Relaxed structures: P63mc InN(10-10) on F-43m BAs(111)B

2 cells of InN(10-10) on 4 of BAs(111)B, with [1-213] along [10-1]; the film is strained by +2.3% and −4.5% in the plane and +1.3% along its normal. The learned potential PET-MAD placed the film on the substrate, for up to three pairs of terminations. DFT then relaxed up to 6 Å on each side of the interface, with the rest of the substrate held and the rest of the film rigid, and the same atoms of each slab alone.

The strained slab of P63mc InN(10-10) alone (32 In and 32 N atoms), relaxed in r2SCAN+rVV10:
64
Lattice="6.7606 0 0 -3.3803 5.8548 0 0 0 36" pbc="T T F"
N 1.123 1.294 6.566
N 2.813 4.221 6.566
In 2.859 0.292 6.887
In 4.549 3.219 6.887
In 6.418 0.188 7.579
In 1.348 3.116 7.579
N 4.552 1.266 7.689
N -0.518 4.193 7.689
N 1.999 2.74 9.675
N -3.071 5.667 9.675
In 3.867 1.661 9.754
In -1.204 4.589 9.754
In 0.518 1.643 10.757
N -1.365 2.73 10.79
In 2.208 4.571 10.757
N 0.325 5.658 10.79
In 3.041 0.186 12.804
N 1.159 1.273 12.791
In 4.731 3.113 12.804
N 2.849 4.201 12.791
In 6.422 0.185 13.879
N 4.54 1.273 13.891
In 1.351 3.113 13.879
N -0.531 4.2 13.891
In 3.886 1.649 15.91
N 2.004 2.737 15.897
In -1.185 4.577 15.91
N -3.066 5.664 15.897
In 0.506 1.649 16.985
N -1.376 2.737 16.997
In 2.196 4.576 16.985
N 0.314 5.664 16.997
In 3.041 0.186 19.016
N 1.159 1.273 19.003
In 4.731 3.113 19.016
N 2.849 4.201 19.003
In 6.422 0.185 20.091
N 4.54 1.273 20.103
In 1.351 3.113 20.091
N -0.531 4.2 20.103
In 3.886 1.649 22.122
N 2.004 2.737 22.109
In -1.185 4.577 22.122
N -3.066 5.664 22.109
In 0.506 1.649 23.197
N -1.376 2.737 23.209
In 2.196 4.576 23.197
N 0.314 5.664 23.209
In 3.057 0.178 25.24
N 1.173 1.265 25.212
In 4.747 3.106 25.24
N 2.863 4.193 25.212
In 6.403 0.198 26.236
In 1.332 3.125 26.236
N 4.535 1.277 26.33
N -0.536 4.204 26.33
N 2.016 2.73 28.316
N -3.054 5.657 28.316
In 3.885 1.651 28.422
In -1.186 4.578 28.422
In 0.319 1.759 29.092
In 2.009 4.686 29.092
N -1.41 2.755 29.433
N 0.281 5.682 29.433

The interface (32 As, 32 B, 32 In and 32 N atoms), relaxed in r2SCAN+rVV10:
128
Lattice="6.7606 0 0 -3.3803 5.8548 0 0 0 60.48" pbc="T T F"
As -1.663 2.957 6.973
B -0.207 2.083 8.473
B 3.592 2.073 8.461
B -1.673 4.651 8.525
B 1.708 4.896 8.756
As 0.042 0.033 8.985
As 3.377 0.029 8.985
As 1.701 2.927 8.986
As 5.051 2.939 9.618
B 0.003 0.014 11.19
B 3.379 0.015 11.188
B 1.688 2.916 11.207
B 5.073 2.915 11.538
As 1.693 0.97 11.907
As 5.07 0.942 11.968
As 0.022 3.932 11.965
As 3.355 3.919 11.96
B 1.69 0.976 14.022
B 5.07 0.976 14.022
B 0 3.903 14.022
B 3.38 3.903 14.022
As 0 1.952 14.712
As 3.38 1.952 14.712
As -1.69 4.879 14.712
As 1.69 4.879 14.712
B 0 1.952 16.782
B 3.38 1.952 16.782
B -1.69 4.879 16.782
B 1.69 4.879 16.782
As 0 0 17.472
As 3.38 0 17.472
As -1.69 2.927 17.472
As 1.69 2.927 17.472
B 0 0 19.542
B 3.38 0 19.542
B -1.69 2.927 19.542
B 1.69 2.927 19.542
As 1.69 0.976 20.232
As 5.07 0.976 20.232
As 0 3.903 20.232
As 3.38 3.903 20.232
B 1.69 0.976 22.302
B 5.07 0.976 22.302
B 0 3.903 22.302
B 3.38 3.903 22.302
As 0 1.952 22.992
As 3.38 1.952 22.992
As -1.69 4.879 22.992
As 1.69 4.879 22.992
B 3.365 1.96 24.945
B -0.007 1.941 25.119
B -1.688 4.877 25.104
B 1.695 4.889 25.119
As 3.373 0.063 25.741
As 5.011 2.9 25.742
As 1.717 2.911 25.753
As -3.358 5.84 25.821
B 3.331 0.897 27.615
B 4.267 2.516 27.614
B 2.408 2.51 27.653
B -3.331 5.823 27.897
As 5.146 0.928 28.685
As 1.653 0.956 28.751
As 3.379 3.94 28.751
N 2.105 0.698 30.616
N 3.824 3.676 30.616
In -1.041 2.53 30.771
In 0.665 5.485 30.771
In 2.312 2.563 31.756
N 0.446 3.641 31.794
In -2.803 5.516 31.81
N 5.478 0.736 31.938
N 2.939 2.201 33.772
N -2.103 5.112 33.782
In 4.815 1.118 33.918
In -0.226 4.028 33.851
In 1.456 1.104 34.913
N -0.412 2.198 34.929
In 3.148 4.033 34.913
N 1.266 5.104 34.929
N 2.108 0.73 36.928
In -1.081 2.57 36.942
N 3.798 3.657 36.928
In 0.609 5.497 36.942
N 5.488 0.73 38.028
In 2.3 2.569 38.016
N 0.417 3.657 38.028
In -2.771 5.497 38.016
In 4.834 1.106 40.048
N 2.953 2.193 40.034
In -0.236 4.033 40.048
N -2.118 5.121 40.034
In 1.455 1.106 41.122
N -0.428 2.193 41.134
In 3.145 4.033 41.122
N 1.263 5.121 41.134
N 2.108 0.73 43.14
N 3.798 3.657 43.14
In -1.081 2.57 43.154
In 0.609 5.497 43.154
N 5.488 0.73 44.24
In 2.3 2.569 44.228
N 0.417 3.657 44.24
In -2.771 5.497 44.228
N 2.953 2.193 46.246
N -2.118 5.121 46.246
In 4.834 1.106 46.26
In -0.236 4.033 46.26
In 1.455 1.106 47.334
N -0.428 2.193 47.346
In 3.145 4.033 47.334
N 1.263 5.121 47.346
N 2.121 0.722 49.349
N 3.812 3.649 49.349
In -1.065 2.562 49.378
In 0.625 5.49 49.378
In 2.281 2.582 50.373
In -2.79 5.509 50.373
N 5.483 0.733 50.467
N 0.412 3.661 50.467
N 2.965 2.186 52.453
N -2.106 5.114 52.453
In 4.833 1.107 52.56
In -0.237 4.035 52.56
In 1.267 1.216 53.229
In 2.957 4.143 53.229
N -0.461 2.211 53.57
N 1.229 5.139 53.57
